Relaxed point defects in Ti8ON3 (Cmmm)

Each is one defect in a periodic cell, named by the atoms that it adds and removes. Nearby atoms may have rearranged, and its site needn't be the most stable one. Unless it was free, the lattice is the bulk crystal's, which may come from another functional.

One N vacancy (N23O8Ti64), relaxed in r2SCAN:
95
Lattice="-6.9872 6.9812 6.0277 -6.9872 -6.9812 6.0277 -13.9744 0 24.1109" pbc="T T T"
Ti -2.017 0 3.014
N -3.476 0 4.513
Ti -5.576 -3.498 6.024
Ti -4.903 0 6.029
Ti -5.576 3.498 6.024
N -6.987 -3.482 7.535
Ti -6.987 -1.434 7.545
Ti -6.987 1.434 7.545
N -6.987 3.482 7.535
N -10.476 -3.492 9.042
Ti -8.401 -3.502 9.042
Ti -9.057 0 9.042
N -6.987 0 9.042
N -10.476 3.492 9.042
Ti -8.401 3.502 9.042
Ti -10.491 -4.926 10.533
Ti -10.481 -2.055 10.533
Ti -6.987 -1.434 10.538
Ti -6.987 1.434 10.538
Ti -10.481 2.055 10.533
Ti -10.491 4.926 10.533
N -10.48 0 10.553
O -10.481 -3.491 12.055
Ti -11.902 0 12.074
Ti -9.072 0 12.054
O -10.481 3.491 12.055
Ti -13.974 -1.456 13.502
Ti -13.974 1.456 13.502
Ti -10.481 -4.926 13.578
Ti -10.47 -2.055 13.577
N -10.499 0 13.57
Ti -10.47 2.055 13.577
Ti -10.481 4.926 13.578
Ti -12.56 -3.479 15.069
N -10.486 -3.49 15.069
Ti -11.957 0 15.069
Ti -9.064 0 15.069
Ti -12.56 3.479 15.069
N -10.486 3.49 15.069
N -13.974 -3.5 16.575
Ti -13.974 -1.456 16.637
N -10.499 0 16.569
Ti -13.974 1.456 16.637
N -13.974 3.5 16.575
Ti -15.385 -3.484 18.087
Ti -12.563 -3.484 18.087
Ti -16.047 0 18.065
O -13.974 0 18.121
Ti -11.902 0 18.065
Ti -15.385 3.484 18.087
Ti -12.563 3.484 18.087
N -13.974 -3.497 19.595
Ti -13.974 -1.442 19.606
N -17.469 0 19.586
Ti -13.974 1.442 19.606
N -13.974 3.497 19.595
Ti -15.398 -3.497 21.097
Ti -18.891 0 21.097
Ti -16.051 0 21.097
N -13.974 0 21.097
Ti -15.398 3.497 21.097
Ti -17.457 -4.926 22.589
Ti -17.468 -2.055 22.588
Ti -13.974 -1.442 22.588
N -17.469 0 22.608
Ti -13.974 1.442 22.588
Ti -17.468 2.055 22.588
Ti -17.457 4.926 22.589
O -17.468 -3.491 24.111
O -20.962 0 24.115
Ti -18.877 0 24.11
Ti -16.047 0 24.129
O -13.974 0 24.073
O -17.468 3.491 24.111
Ti -17.468 -4.926 25.634
Ti -17.479 -2.055 25.633
Ti -20.962 -1.435 25.631
N -17.45 0 25.625
Ti -20.962 1.435 25.631
Ti -17.479 2.055 25.633
Ti -17.468 4.926 25.634
Ti -19.537 -3.485 27.125
N -20.962 0 27.125
Ti -18.885 0 27.125
Ti -19.537 3.485 27.125
N -20.962 -3.485 28.627
Ti -20.962 -1.435 28.619
Ti -20.962 1.435 28.619
N -20.962 3.485 28.627
Ti -22.373 -3.498 30.135
Ti -23.046 0 30.14
O -20.962 0 30.135
Ti -22.373 3.498 30.135
N -24.455 0 31.641
Ti -25.872 0 33.153
